Relaxed point defects in MgPb4Se5 (C2/m)

Each is one defect in a periodic cell, named by the atoms that it adds and removes. Nearby atoms may have rearranged, and its site needn't be the most stable one. Unless it was free, the lattice is the bulk crystal's, which may come from another functional.

One Se vacancy (Mg5Pb20Se24, charge +2), loosely relaxed in r2SCAN+rVV10:
49
Lattice="-5.1836 0 9.095 -7.0803 10.592 0.0064 -7.0803 -10.592 0.0064" pbc="T T T"
Se -8.851 0.004 0.695
Se -8.798 -8.473 0.831
Se -8.788 -4.263 0.82
Se -8.787 4.269 0.818
Se -8.8 8.477 0.834
Pb -10.888 -6.399 1.78
Pb -10.876 -2.121 1.776
Pb -3.902 0.001 1.762
Pb -10.878 2.125 1.774
Pb -10.887 6.396 1.785
Se -5.934 -6.441 2.513
Se -5.883 -2.127 2.471
Se -12.877 0.003 2.485
Se -5.887 2.128 2.467
Se -5.929 6.44 2.504
Pb -7.669 -8.444 3.55
Pb -7.733 -4.238 3.59
Pb -7.736 4.243 3.583
Pb -7.666 8.443 3.553
Pb -7.681 -0.001 3.668
Se -9.668 -2.099 4.55
Se -9.671 6.387 4.549
Se -9.668 -6.385 4.55
Se -9.666 2.1 4.55
Pb -11.654 -0.004 5.434
Pb -11.673 -8.442 5.55
Pb -11.6 -4.236 5.517
Pb -11.599 4.246 5.514
Pb -11.671 8.438 5.55
Se -13.401 -6.44 6.588
Se -13.446 -2.129 6.63
Se -6.453 -0.002 6.611
Se -13.447 2.133 6.623
Se -13.395 6.447 6.583
Pb -8.44 -6.391 7.317
Pb -8.451 -2.123 7.324
Pb -15.428 -0.001 7.33
Pb -8.453 2.122 7.33
Pb -8.442 6.398 7.314
Se -10.534 -8.475 8.266
Se -10.546 -4.271 8.285
Se -10.544 4.265 8.281
Se -10.54 8.473 8.272
Se -10.482 -0.002 8.407
Mg -12.265 -6.377 9.1
Mg -12.258 -2.184 9.097
Mg -5.182 0.002 9.091
Mg -12.26 2.186 9.095
Mg -12.262 6.374 9.094

One Se vacancy (Mg5Pb20Se24, charge -2), relaxed in r2SCAN+rVV10:
49
Lattice="-5.1836 0 9.095 -7.0803 10.592 0.0064 -7.0803 -10.592 0.0064" pbc="T T T"
Se -8.747 -4.26 0.838
Se -8.768 0.001 0.787
Se -8.751 4.263 0.836
Se -8.797 -8.522 0.882
Se -8.799 8.523 0.888
Pb -10.908 -2.101 1.689
Pb -10.909 2.102 1.687
Pb -10.93 -6.308 1.78
Pb -10.927 6.312 1.78
Pb -3.843 0.008 2.221
Se -12.874 0.001 2.426
Se -5.842 -6.387 2.476
Se -5.86 -2.143 2.459
Se -5.869 2.148 2.454
Se -5.839 6.385 2.477
Pb -7.763 0.002 3.515
Pb -7.703 -4.318 3.622
Pb -7.705 4.319 3.62
Pb -14.783 -1.829 3.739
Pb -14.793 1.827 3.734
Se -9.663 -6.452 4.547
Se -9.666 2.142 4.549
Se -9.665 -2.141 4.551
Se -9.67 6.454 4.551
Pb -4.542 -1.824 5.363
Pb -4.552 1.828 5.359
Pb -11.628 -4.317 5.481
Pb -11.63 4.318 5.478
Pb -11.57 0.001 5.583
Se -13.495 -6.383 6.623
Se -13.465 -2.145 6.645
Se -13.474 2.142 6.64
Se -13.492 6.387 6.623
Se -6.459 0.001 6.676
Pb -15.492 -0.007 6.879
Pb -8.406 -6.31 7.318
Pb -8.404 6.309 7.319
Pb -8.425 -2.102 7.412
Pb -8.426 2.103 7.409
Se -10.534 -8.523 8.212
Se -10.536 8.525 8.217
Se -10.581 -4.262 8.262
Se -10.565 0.001 8.312
Se -10.585 4.261 8.261
Mg -12.26 -6.445 9.097
Mg -12.257 -2.112 9.098
Mg -19.338 0.001 9.104
Mg -12.261 2.112 9.096
Mg -12.257 6.445 9.097

One Se vacancy (Mg5Pb20Se24, charge +1, atomic moments summing to 0.4 μB), relaxed in r2SCAN+rVV10:
49
Lattice="-5.1836 0 9.095 -7.0803 10.592 0.0064 -7.0803 -10.592 0.0064" pbc="T T T"
Se -8.832 0.004 0.724
Se -8.796 -8.487 0.834
Se -8.772 -4.252 0.825
Se -8.77 4.26 0.822
Se -8.798 8.49 0.838
Pb -3.84 -4.233 1.775
Pb -10.889 -2.12 1.772
Pb -3.835 0.002 1.83
Pb -10.89 2.122 1.773
Pb -3.842 4.231 1.772
Se -5.922 -6.435 2.514
Se -5.865 -2.134 2.484
Se -12.883 0.001 2.482
Se -5.869 2.135 2.48
Se -5.917 6.435 2.508
Pb -7.711 -4.246 3.593
Pb -14.81 -2.07 3.591
Pb -7.705 0 3.609
Pb -14.817 2.067 3.592
Pb -7.713 4.249 3.588
Se -9.666 2.107 4.549
Se -9.667 6.395 4.549
Se -9.667 -6.393 4.55
Se -9.667 -2.106 4.551
Pb -11.622 -4.245 5.511
Pb -4.519 -2.068 5.506
Pb -11.627 -0.002 5.49
Pb -4.524 2.07 5.508
Pb -11.62 4.251 5.507
Se -13.416 -6.433 6.589
Se -13.463 -2.133 6.619
Se -6.451 0 6.616
Se -13.467 2.135 6.613
Se -13.412 6.437 6.585
Pb -15.491 -4.229 7.324
Pb -8.443 -2.121 7.327
Pb -15.499 -0.003 7.268
Pb -8.443 2.122 7.33
Pb -15.492 4.234 7.326
Se -10.535 -8.489 8.261
Se -10.563 -4.259 8.278
Se -10.561 4.254 8.274
Se -10.539 8.488 8.267
Se -10.502 -0.002 8.375
Mg -12.26 -10.591 9.097
Mg -12.261 -6.373 9.099
Mg -12.258 -2.155 9.098
Mg -12.259 2.157 9.096
Mg -12.259 6.373 9.096

One Se vacancy (Mg5Pb20Se24, charge -1, atomic moments summing to 0.4 μB), relaxed in r2SCAN+rVV10:
49
Lattice="-5.1836 0 9.095 -7.0803 10.592 0.0064 -7.0803 -10.592 0.0064" pbc="T T T"
Se -8.754 -4.254 0.832
Se -8.793 0.002 0.755
Se -8.756 4.258 0.83
Se -8.801 -8.516 0.865
Se -8.804 8.518 0.871
Pb -10.904 -2.106 1.734
Pb -10.905 2.106 1.731
Pb -10.941 -6.32 1.785
Pb -10.938 6.324 1.786
Pb -3.783 0.007 2.061
Se -12.872 0.001 2.423
Se -5.879 -6.422 2.491
Se -5.861 -2.144 2.479
Se -5.869 2.147 2.47
Se -5.875 6.42 2.49
Pb -7.732 0.001 3.534
Pb -7.7 -4.288 3.606
Pb -7.7 4.289 3.604
Pb -14.843 -1.89 3.687
Pb -14.849 1.894 3.682
Se -9.664 -6.444 4.549
Se -9.666 2.127 4.547
Se -9.667 -2.126 4.552
Se -9.67 6.444 4.55
Pb -4.486 -1.891 5.417
Pb -4.492 1.889 5.413
Pb -11.634 -4.287 5.497
Pb -11.632 4.288 5.495
Pb -11.602 0.001 5.564
Se -13.459 -6.417 6.61
Se -13.464 -2.145 6.629
Se -13.472 2.145 6.619
Se -13.454 6.422 6.609
Se -6.462 0.001 6.676
Pb -15.552 -0.007 7.036
Pb -8.394 -6.324 7.315
Pb -8.391 6.323 7.314
Pb -8.429 -2.104 7.367
Pb -8.429 2.107 7.364
Se -10.529 -8.518 8.228
Se -10.533 8.517 8.234
Se -10.577 -4.257 8.269
Se -10.54 0 8.344
Se -10.579 4.256 8.268
Mg -12.259 -6.407 9.097
Mg -12.256 -2.126 9.099
Mg -19.339 0.001 9.103
Mg -12.26 2.128 9.094
Mg -12.259 6.407 9.099

One Pb vacancy (Mg5Pb19Se25, charge -2), relaxed in r2SCAN+rVV10:
49
Lattice="-5.1836 0 9.095 -7.0803 10.592 0.0064 -7.0803 -10.592 0.0064" pbc="T T T"
Mg -7.099 -6.389 0.013
Mg -7.066 -2.096 0.029
Mg -0.038 0.004 0.021
Mg -7.065 2.103 0.03
Mg -7.099 6.392 0.012
Se -8.727 -8.39 0.833
Se -8.808 -4.23 0.835
Se -8.809 4.234 0.836
Se -8.725 8.395 0.834
Se -8.774 0.003 0.873
Pb -3.827 -4.14 1.78
Pb -10.916 -2.111 1.78
Pb -10.917 2.114 1.781
Pb -3.828 4.145 1.782
Se -12.959 0 2.432
Se -5.82 -6.343 2.477
Se -5.86 -2.105 2.471
Se -5.861 2.11 2.474
Se -5.822 6.346 2.479
Pb -7.73 8.492 3.549
Pb -7.731 -8.487 3.551
Pb -7.639 -4.166 3.566
Pb -7.642 0.004 3.559
Pb -7.638 4.167 3.567
Se -2.585 0 4.513
Se -9.709 -6.387 4.565
Se -9.667 -2.111 4.58
Se -9.668 2.114 4.581
Se -9.704 6.387 4.565
Pb -4.539 -2.079 5.43
Pb -4.54 2.082 5.426
Pb -11.645 -4.24 5.496
Pb -11.647 4.24 5.498
Pb -11.617 0.002 5.613
Se -13.498 -6.374 6.617
Se -13.5 6.375 6.617
Se -13.489 -2.139 6.664
Se -6.421 0.002 6.681
Se -13.489 2.138 6.665
Pb -15.561 0.002 7.248
Pb -8.419 -6.338 7.319
Pb -8.419 6.34 7.322
Pb -8.434 -2.056 7.415
Pb -8.436 2.059 7.415
Se -10.537 -8.487 8.243
Se -10.533 8.484 8.242
Se -10.587 -4.261 8.275
Se -10.562 -0.002 8.311
Se -10.587 4.257 8.276

One interstitial Se atom (Mg5Pb20Se26, charge -2), loosely relaxed in r2SCAN+rVV10:
51
Lattice="-5.1836 0 9.095 -7.0803 10.592 0.0064 -7.0803 -10.592 0.0064" pbc="T T T"
Mg -7.067 2.131 0.056
Mg -7.067 6.343 0.054
Se -9.106 -3.562 0.776
Se -8.767 0.131 0.819
Se -2.033 1.451 0.764
Se -8.769 8.348 0.819
Se -8.729 4.238 0.906
Se -8.051 -6.357 1.549
Pb -11.036 -1.898 1.808
Pb -3.952 -0.223 1.799
Pb -10.866 2.142 1.839
Pb -10.862 6.332 1.842
Pb -10.921 -6.362 1.89
Se -6.001 -2.329 2.48
Se -13.086 0.213 2.476
Se -5.855 2.028 2.513
Se -5.854 6.441 2.51
Se -12.439 4.24 3.105
Pb -7.696 -8.327 3.524
Pb -7.702 -4.379 3.515
Pb -14.757 -2.037 3.601
Pb -7.679 -0.081 3.592
Pb -7.651 4.236 3.602
Se -9.577 2.052 4.508
Se -9.572 6.421 4.512
Se -9.748 -2.118 4.572
Se -2.664 -0.001 4.563
Se -9.799 -6.356 4.811
Pb -11.666 -4.197 5.487
Pb -4.557 -2.142 5.451
Pb -11.639 0.024 5.458
Pb -4.587 2.079 5.477
Pb -11.4 4.238 5.67
Se -13.556 -2.043 6.533
Se -6.473 -0.076 6.526
Se -13.62 -6.355 6.603
Se -13.432 2.181 6.69
Se -13.432 6.293 6.687
Pb -8.388 -2.168 7.304
Pb -15.47 0.05 7.311
Pb -15.522 -4.168 7.423
Pb -8.443 2.05 7.412
Pb -15.425 4.239 7.362
Se -10.633 -0.075 8.244
Se -10.631 8.545 8.248
Se -10.625 -8.536 8.271
Se -10.624 -4.176 8.276
Se -10.435 4.234 8.539
Mg -11.956 -6.355 8.551
Mg -12.338 -2.014 9.066
Mg -5.261 -0.101 9.057

One interstitial Se atom (Mg5Pb20Se26, charge -1, atomic moments summing to 0.6 μB), relaxed in r2SCAN+rVV10:
51
Lattice="-5.1836 0 9.095 -7.0803 10.592 0.0064 -7.0803 -10.592 0.0064" pbc="T T T"
Mg -7.086 2.123 0.019
Mg -7.085 6.349 0.019
Se -8.969 -3.578 0.838
Se -8.751 0.101 0.827
Se -1.894 1.469 0.827
Se -8.752 8.375 0.827
Se -8.734 4.237 0.88
Se -8.339 -6.346 1.319
Pb -11.025 -1.929 1.839
Pb -3.937 -0.188 1.83
Pb -10.848 2.133 1.842
Pb -10.846 6.339 1.843
Pb -4.095 4.23 1.92
Se -5.898 2.003 2.527
Se -5.896 6.465 2.526
Se -5.936 -2.291 2.556
Se -13.021 0.175 2.558
Se -12.54 4.238 2.911
Pb -7.743 -8.324 3.497
Pb -7.744 -4.378 3.498
Pb -14.78 -2.022 3.636
Pb -7.702 -0.094 3.628
Pb -7.702 4.233 3.618
Se -9.712 -2.144 4.584
Se -2.627 0.028 4.576
Se -9.59 2.073 4.566
Se -9.587 6.399 4.57
Se -9.79 -6.356 4.769
Pb -11.658 -4.19 5.496
Pb -4.55 -2.13 5.481
Pb -11.632 0.015 5.488
Pb -4.58 2.072 5.487
Pb -11.5 4.235 5.551
Se -13.573 -6.356 6.553
Se -13.534 -2.065 6.568
Se -6.452 -0.054 6.56
Se -13.471 2.155 6.621
Se -13.468 6.319 6.621
Pb -8.371 -2.145 7.325
Pb -15.452 0.028 7.332
Pb -15.425 4.239 7.343
Pb -15.478 -4.21 7.434
Pb -8.399 2.091 7.424
Se -10.588 -8.544 8.292
Se -10.587 -4.17 8.295
Se -10.586 -0.026 8.279
Se -10.585 8.497 8.282
Mg -11.9 -6.357 8.543
Se -10.496 4.232 8.452
Mg -12.25 -1.989 9.086
Mg -12.256 10.465 9.086

One interstitial Mg atom (Mg6Pb20Se25, charge +2), loosely relaxed in r2SCAN+rVV10:
51
Lattice="-5.1836 0 9.095 -7.0803 10.592 0.0064 -7.0803 -10.592 0.0064" pbc="T T T"
Mg -6.997 -6.359 0.018
Se -8.723 -8.438 0.868
Se -8.723 -4.272 0.865
Se -8.869 -0.15 0.87
Se -8.952 4.256 0.896
Se -8.865 8.628 0.869
Mg -6.478 4.236 1.172
Pb -10.508 -6.357 1.836
Pb -3.844 -4.195 1.812
Pb -10.936 -2.166 1.779
Pb -3.856 0.05 1.773
Pb -10.92 2.082 1.806
Se -5.974 2.107 2.368
Se -5.964 6.364 2.367
Se -5.814 -6.355 2.469
Se -5.862 -2.072 2.465
Se -12.937 -0.043 2.473
Pb -7.631 -4.212 3.635
Pb -7.757 -0.03 3.639
Pb -14.711 2.095 3.637
Pb -7.753 8.495 3.641
Pb -7.869 4.242 3.999
Se -9.688 -2.152 4.532
Se -2.604 0.033 4.529
Se -9.62 -6.358 4.557
Se -9.705 2.102 4.596
Se -9.702 6.368 4.594
Pb -4.586 -2.067 5.45
Pb -11.64 -8.453 5.535
Pb -11.643 -4.258 5.532
Pb -11.671 -0.064 5.456
Pb -11.688 4.239 5.505
Se -13.463 -2.115 6.634
Se -6.381 -0.005 6.626
Se -13.531 -6.359 6.665
Se -13.444 2.101 6.681
Se -13.445 6.367 6.675
Pb -8.417 -2.159 7.28
Pb -15.501 0.031 7.295
Pb -15.51 -4.17 7.368
Pb -8.422 2.047 7.371
Pb -15.451 4.235 7.357
Se -10.39 4.228 8.143
Se -10.554 -8.459 8.24
Se -10.557 -4.256 8.245
Se -10.517 -0.125 8.215
Se -10.524 8.585 8.221
Mg -12.342 1.538 9.013
Mg -12.358 6.92 9.013
Mg -12.22 -2.169 9.084
Mg -19.298 0.049 9.093

One interstitial Pb atom (Mg5Pb21Se25, charge +4), loosely relaxed in r2SCAN+rVV10:
51
Lattice="-5.1836 0 9.095 -7.0803 10.592 0.0064 -7.0803 -10.592 0.0064" pbc="T T T"
Mg -7.056 -2.008 0.027
Mg -7.057 10.479 0.032
Se -8.779 4.233 0.723
Se -8.751 -8.492 0.801
Se -8.752 -4.216 0.8
Se -8.739 0.057 0.84
Se -8.736 8.408 0.834
Pb -10.602 -6.354 1.394
Pb -3.9 -4.172 1.746
Pb -10.862 -2.078 1.72
Pb -3.772 -0.048 1.711
Pb -10.976 2.052 1.763
Se -5.803 1.971 2.298
Se -5.807 6.485 2.316
Se -5.857 -6.356 2.464
Se -5.861 -2.121 2.494
Se -12.943 -0.003 2.506
Pb -8.438 4.247 3.492
Pb -7.718 -8.486 3.576
Pb -7.713 -4.225 3.579
Pb -7.673 0.051 3.571
Pb -7.675 8.422 3.568
Pb -5.491 4.212 3.939
Se -9.694 -6.352 4.418
Se -9.644 -2.08 4.539
Se -9.646 10.547 4.547
Se -9.756 2.069 4.554
Se -9.769 6.414 4.556
Pb -4.657 -2.114 5.511
Pb -11.726 -0.009 5.52
Pb -11.782 4.237 5.526
Pb -11.494 -8.792 5.71
Pb -11.499 -3.927 5.7
Se -13.521 2.12 6.605
Se -13.519 6.347 6.6
Se -13.504 -6.353 6.723
Se -13.493 -2.1 6.667
Se -6.412 -0.02 6.664
Pb -8.506 -6.353 7.292
Pb -8.439 2.111 7.297
Pb -8.44 6.366 7.293
Pb -8.415 -2.101 7.358
Pb -15.492 -0.028 7.371
Se -10.538 -0.025 8.216
Se -10.561 4.238 8.204
Se -10.548 8.489 8.216
Se -10.533 -8.512 8.318
Se -10.532 -4.207 8.307
Mg -12.26 2.122 9.033
Mg -12.257 6.343 9.034
Mg -12.179 -6.354 9.1

One interstitial Pb atom (Mg5Pb21Se25, charge +2), loosely relaxed in r2SCAN+rVV10:
51
Lattice="-5.1836 0 9.095 -7.0803 10.592 0.0064 -7.0803 -10.592 0.0064" pbc="T T T"
Mg -7.022 -6.364 0.009
Mg -7.021 -2.104 0.009
Mg -0.031 0.017 0.008
Mg -7.113 2.094 0.014
Mg -7.509 6.364 0.042
Pb -11.386 -4.252 0.358
Se -8.757 -8.473 0.847
Se -8.463 -4.23 0.779
Se -8.848 4.207 0.842
Se -8.852 8.512 0.843
Se -8.76 0.002 0.85
Pb -3.92 -4.24 1.762
Pb -3.855 -0.08 1.794
Pb -10.932 2.202 1.804
Pb -10.81 -1.666 1.992
Pb -3.725 3.772 1.995
Se -5.845 -6.374 2.492
Se -5.844 -2.098 2.497
Se -12.967 0.049 2.521
Se -5.888 2.07 2.515
Se -6.045 6.355 2.579
Pb -7.687 -4.24 3.538
Pb -14.827 -2.058 3.6
Pb -7.746 4.178 3.596
Pb -7.666 -0.005 3.728
Pb -14.744 2.13 3.734
Se -9.662 -6.381 4.546
Se -9.664 -2.095 4.543
Se -2.605 0.006 4.555
Se -9.684 2.115 4.561
Se -9.684 6.356 4.552
Pb -11.549 -4.241 5.427
Pb -4.601 -2.136 5.502
Pb -11.588 0.102 5.546
Pb -4.514 2.023 5.544
Pb -11.681 4.251 5.507
Se -13.402 -6.404 6.545
Se -13.402 -2.067 6.541
Se -6.437 0.007 6.607
Se -13.522 2.107 6.614
Se -13.528 6.354 6.645
Pb -15.109 -4.239 6.846
Pb -8.448 -6.367 7.339
Pb -8.45 -2.108 7.34
Pb -8.438 2.135 7.342
Pb -15.52 -0.012 7.351
Se -10.467 -4.239 8.208
Se -10.685 4.047 8.225
Se -10.682 8.645 8.229
Se -10.578 -8.482 8.297
Se -10.576 0.002 8.294

One interstitial Pb atom (Mg5Pb21Se25, charge +1, atomic moments summing to 0.5 μB), relaxed in r2SCAN+rVV10:
51
Lattice="-5.1836 0 9.095 -7.0803 10.592 0.0064 -7.0803 -10.592 0.0064" pbc="T T T"
Mg -7.14 -10.516 0.054
Mg -7.035 -6.386 0.064
Mg -7.032 -2.08 0.07
Mg -7.145 2.038 0.053
Mg -7.472 6.355 0.123
Se -8.791 -8.493 0.914
Se -8.481 -4.23 0.859
Se -8.793 0.023 0.918
Se -8.861 4.199 0.875
Se -8.858 8.513 0.876
Pb -3.969 -4.238 1.737
Pb -3.858 -0.027 1.829
Pb -10.939 2.146 1.836
Pb -10.894 -1.854 1.965
Pb -3.815 3.967 1.961
Se -5.916 6.354 2.371
Se -5.872 -6.385 2.503
Se -5.868 -2.087 2.509
Se -12.971 0.01 2.562
Se -5.892 2.105 2.554
Pb -7.669 -4.236 3.582
Pb -7.722 4.262 3.553
Pb -7.722 8.447 3.554
Pb -7.695 0.025 3.726
Pb -14.777 2.092 3.728
Se -9.92 6.352 4.411
Se -9.679 -6.366 4.565
Se -9.678 -2.108 4.565
Se -16.699 -0.072 4.586
Se -9.619 2.19 4.578
Pb -11.575 -4.234 5.461
Pb -4.642 -2.104 5.516
Pb -11.726 4.22 5.52
Pb -11.588 0.123 5.567
Pb -4.509 1.993 5.564
Pb -14.882 -4.228 6.364
Se -6.453 0.003 6.638
Se -13.536 2.111 6.643
Se -13.31 -6.538 6.708
Se -13.303 -1.929 6.717
Se -13.493 6.355 6.719
Pb -8.467 -6.361 7.362
Pb -8.467 -2.115 7.361
Pb -15.509 -0.009 7.385
Pb -8.429 2.127 7.379
Se -10.513 -4.239 8.162
Se -10.711 3.947 8.22
Se -10.703 8.751 8.226
Se -10.538 -8.476 8.327
Se -10.534 0 8.326
Pb -9.33 6.346 8.915

Se in place of one Mg atom (Mg4Pb20Se26, charge +2), relaxed in r2SCAN+rVV10:
50
Lattice="-5.1836 0 9.095 -7.0803 10.592 0.0064 -7.0803 -10.592 0.0064" pbc="T T T"
Se -7.074 -10.584 0.006
Mg -7.083 -6.31 0.008
Se -8.739 -8.519 0.842
Se -8.781 -4.237 0.85
Se -8.743 8.541 0.844
Se -8.746 0.006 0.882
Se -8.778 4.248 0.85
Pb -3.862 -4.253 1.775
Pb -10.853 -2.136 1.793
Pb -3.85 0.003 1.77
Pb -10.849 2.147 1.792
Pb -3.866 4.265 1.777
Se -5.821 -6.331 2.44
Se -12.938 0.007 2.398
Se -5.826 6.343 2.435
Se -5.849 -2.121 2.455
Se -5.85 2.131 2.459
Pb -7.694 -4.233 3.599
Pb -14.772 -2.121 3.65
Pb -7.705 0.003 3.588
Pb -7.693 4.243 3.598
Pb -14.771 2.133 3.653
Se -9.671 -10.588 4.55
Se -9.669 -6.371 4.55
Se -9.671 -2.118 4.551
Se -9.672 2.125 4.551
Se -9.67 6.378 4.55
Pb -11.648 -4.234 5.506
Pb -4.569 -2.121 5.453
Pb -11.638 0.003 5.518
Pb -4.571 2.128 5.451
Pb -11.648 4.24 5.504
Se -13.491 -2.126 6.643
Se -13.492 2.129 6.644
Se -13.516 -6.337 6.666
Se -6.408 0.002 6.694
Se -13.519 6.339 6.664
Pb -15.478 -4.257 7.326
Pb -8.489 -2.135 7.311
Pb -15.489 0.002 7.333
Pb -8.487 2.141 7.309
Pb -15.478 4.263 7.328
Se -10.598 0.002 8.217
Se -10.599 -8.536 8.259
Se -10.562 -4.243 8.252
Se -10.56 4.244 8.253
Se -10.6 8.529 8.258
Mg -12.263 -2.127 9.097
Mg -12.263 2.133 9.098
Mg -12.261 6.316 9.098

Se in place of one Mg atom (Mg4Pb20Se26, charge -2), loosely relaxed in r2SCAN+rVV10:
50
Lattice="-5.1836 0 9.095 -7.0803 10.592 0.0064 -7.0803 -10.592 0.0064" pbc="T T T"
Se -1.394 0.582 0.462
Se -8.84 -0.023 0.715
Se -8.774 -4.199 0.813
Se -8.745 4.179 0.826
Se -8.858 8.176 0.809
Se -8.658 -7.69 1.039
Pb -10.937 -2.088 1.745
Pb -3.892 -0.134 1.776
Pb -10.893 2.078 1.79
Pb -4.009 4.348 1.802
Pb -10.864 6.302 1.784
Se -5.834 2.088 2.446
Se -5.919 -2.25 2.466
Se -5.928 6.429 2.514
Se -12.828 4.201 2.615
Se -12.798 0.01 2.7
Pb -7.724 8.544 3.515
Pb -7.713 -4.299 3.588
Pb -7.706 -0.055 3.557
Pb -7.692 4.191 3.612
Pb -14.721 2.138 3.686
Se -9.665 -2.177 4.528
Se -2.583 0.008 4.511
Se -9.615 6.32 4.522
Se -9.698 -6.371 4.587
Se -9.605 2.091 4.607
Pb -11.631 -0.039 5.443
Pb -11.596 -8.498 5.547
Pb -11.667 -4.254 5.48
Pb -11.588 4.227 5.464
Pb -11.584 8.434 5.509
Se -6.487 -0.071 6.132
Se -13.452 -6.421 6.579
Se -13.518 -2.133 6.583
Se -13.471 2.094 6.624
Se -13.44 6.359 6.559
Pb -8.336 -2.084 7.286
Pb -15.562 -0.029 7.334
Pb -15.51 4.202 7.333
Pb -8.464 6.333 7.337
Pb -8.285 1.921 7.424
Se -10.536 -4.197 8.236
Se -10.489 8.315 8.225
Se -10.457 -8.337 8.262
Se -10.581 -0.058 8.323
Se -10.566 4.211 8.298
Mg -12.064 -6.219 8.945
Mg -12.3 -2.12 9.071
Mg -12.245 2.069 9.085
Mg -12.246 6.289 9.054

Se in place of one Mg atom (Mg4Pb20Se26, charge -4), relaxed in r2SCAN+rVV10:
50
Lattice="-5.1836 0 9.095 -7.0803 10.592 0.0064 -7.0803 -10.592 0.0064" pbc="T T T"
Mg -7.075 -2.106 0.037
Mg -7.077 2.108 0.036
Se -9.173 -7.831 0.752
Se -8.761 -4.145 0.799
Se -8.77 0.002 0.816
Se -8.761 4.152 0.798
Se -9.177 7.832 0.75
Se -14.733 -0.001 1.06
Pb -10.884 -2.089 1.735
Pb -3.407 -0.007 1.653
Pb -10.881 2.094 1.737
Pb -11.067 -6.166 1.842
Pb -11.064 6.165 1.838
Se -6.022 -6.579 2.413
Se -6.022 6.584 2.404
Se -5.83 -2.156 2.467
Se -5.83 2.151 2.464
Se -12.352 0.006 3.129
Pb -14.754 -1.824 3.213
Pb -14.76 1.829 3.213
Pb -7.671 -4.281 3.553
Pb -7.602 0 3.642
Pb -7.669 4.284 3.552
Se -9.723 -6.353 4.534
Se -9.602 -2.199 4.471
Se -9.595 2.201 4.474
Se -9.721 6.352 4.531
Se -2.685 0.001 4.675
Pb -11.651 -4.223 5.455
Pb -4.552 -2.099 5.506
Pb -4.553 2.099 5.509
Pb -11.648 4.224 5.453
Pb -11.451 0.001 5.732
Se -13.509 -6.34 6.517
Se -6.546 -0.002 6.462
Se -13.505 6.341 6.514
Se -13.441 -2.056 6.673
Se -13.444 2.058 6.671
Pb -8.479 -6.433 7.282
Pb -8.407 -2.145 7.295
Pb -15.537 0 7.329
Pb -8.407 2.144 7.297
Pb -8.478 6.434 7.282
Se -10.526 -8.343 8.213
Se -10.627 -4.287 8.212
Se -10.625 4.283 8.212
Se -10.528 8.343 8.21
Se -10.402 -0.004 8.538
Mg -12.309 -6.297 9.004
Mg -12.308 6.3 9

Se in place of one Mg atom (Mg4Pb20Se26, charge +1, atomic moments summing to 0.7 μB), relaxed in r2SCAN+rVV10:
50
Lattice="-5.1836 0 9.095 -7.0803 10.592 0.0064 -7.0803 -10.592 0.0064" pbc="T T T"
Se -7.077 -10.586 0.007
Mg -7.118 -6.297 0.016
Se -8.779 -4.203 0.84
Se -8.705 8.554 0.811
Se -8.957 -8.236 0.925
Se -8.755 0.002 0.881
Se -8.771 4.249 0.851
Pb -10.945 -6.298 1.802
Pb -3.859 -4.249 1.767
Pb -10.908 -2.134 1.766
Pb -3.817 0.046 1.759
Pb -10.86 2.151 1.792
Se -5.82 -6.322 2.434
Se -5.827 -2.102 2.449
Se -12.957 0.027 2.388
Se -5.852 2.129 2.461
Se -5.908 6.408 2.482
Pb -7.726 -8.435 3.6
Pb -7.688 -4.222 3.588
Pb -14.784 -2.117 3.629
Pb -7.698 -0.001 3.576
Pb -7.691 4.246 3.601
Se -9.665 -2.115 4.55
Se -9.688 6.356 4.526
Se -9.671 -10.587 4.55
Se -9.654 -6.349 4.576
Se -9.677 2.123 4.553
Pb -11.65 -4.237 5.501
Pb -11.642 0.004 5.528
Pb -4.558 2.124 5.475
Pb -11.653 4.231 5.513
Pb -11.616 8.444 5.501
Se -13.432 -6.401 6.619
Se -13.49 -2.122 6.642
Se -6.386 -0.019 6.71
Se -13.512 2.11 6.652
Se -13.522 6.33 6.668
Pb -8.481 -2.142 7.307
Pb -15.524 -0.037 7.344
Pb -8.431 2.141 7.339
Pb -15.484 4.255 7.336
Pb -8.396 6.304 7.298
Se -10.587 0.005 8.22
Se -10.385 8.244 8.179
Se -10.635 -8.546 8.29
Se -10.572 -4.243 8.252
Se -10.562 4.211 8.261
Mg -12.259 -2.122 9.098
Mg -12.265 2.129 9.099
Mg -12.222 6.304 9.086

Se in place of one Mg atom (Mg4Pb20Se26, charge -1, atomic moments summing to 0.7 μB), relaxed in r2SCAN+rVV10:
50
Lattice="-5.1836 0 9.095 -7.0803 10.592 0.0064 -7.0803 -10.592 0.0064" pbc="T T T"
Se -1.348 0.349 0.296
Se -8.754 -4.222 0.821
Se -8.816 -0.02 0.777
Se -8.748 4.181 0.825
Se -8.827 8.156 0.846
Se -8.687 -7.919 0.937
Pb -10.946 -2.09 1.756
Pb -3.935 -0.08 1.751
Pb -10.932 2.083 1.757
Pb -3.949 4.321 1.785
Pb -10.887 6.295 1.791
Se -5.789 -6.373 2.549
Se -5.87 -2.192 2.465
Se -5.845 2.11 2.467
Se -5.881 6.388 2.503
Se -12.821 0.003 2.693
Pb -7.715 -4.274 3.591
Pb -14.787 -2.084 3.567
Pb -7.698 -0.035 3.602
Pb -7.7 4.217 3.608
Pb -14.726 2.125 3.676
Se -9.64 -2.148 4.541
Se -16.7 0.01 4.514
Se -9.644 6.34 4.539
Se -9.672 -6.359 4.551
Se -9.618 2.102 4.591
Pb -11.656 -0.032 5.434
Pb -11.579 -8.472 5.538
Pb -11.659 -4.256 5.495
Pb -11.623 4.245 5.481
Pb -11.576 8.46 5.537
Se -6.475 -0.025 6.276
Se -13.434 -6.41 6.582
Se -13.502 -2.127 6.608
Se -13.477 2.099 6.615
Se -13.424 6.389 6.571
Pb -8.385 -2.104 7.304
Pb -8.425 2.038 7.329
Pb -15.502 4.215 7.331
Pb -8.442 6.345 7.34
Pb -15.578 -0.025 7.352
Se -10.437 -8.335 8.243
Se -10.536 -4.196 8.25
Se -10.466 8.33 8.233
Se -10.578 -0.026 8.316
Se -10.564 4.201 8.278
Mg -12.091 -6.232 9.013
Mg -12.289 -2.121 9.079
Mg -12.264 2.086 9.096
Mg -12.231 6.28 9.058
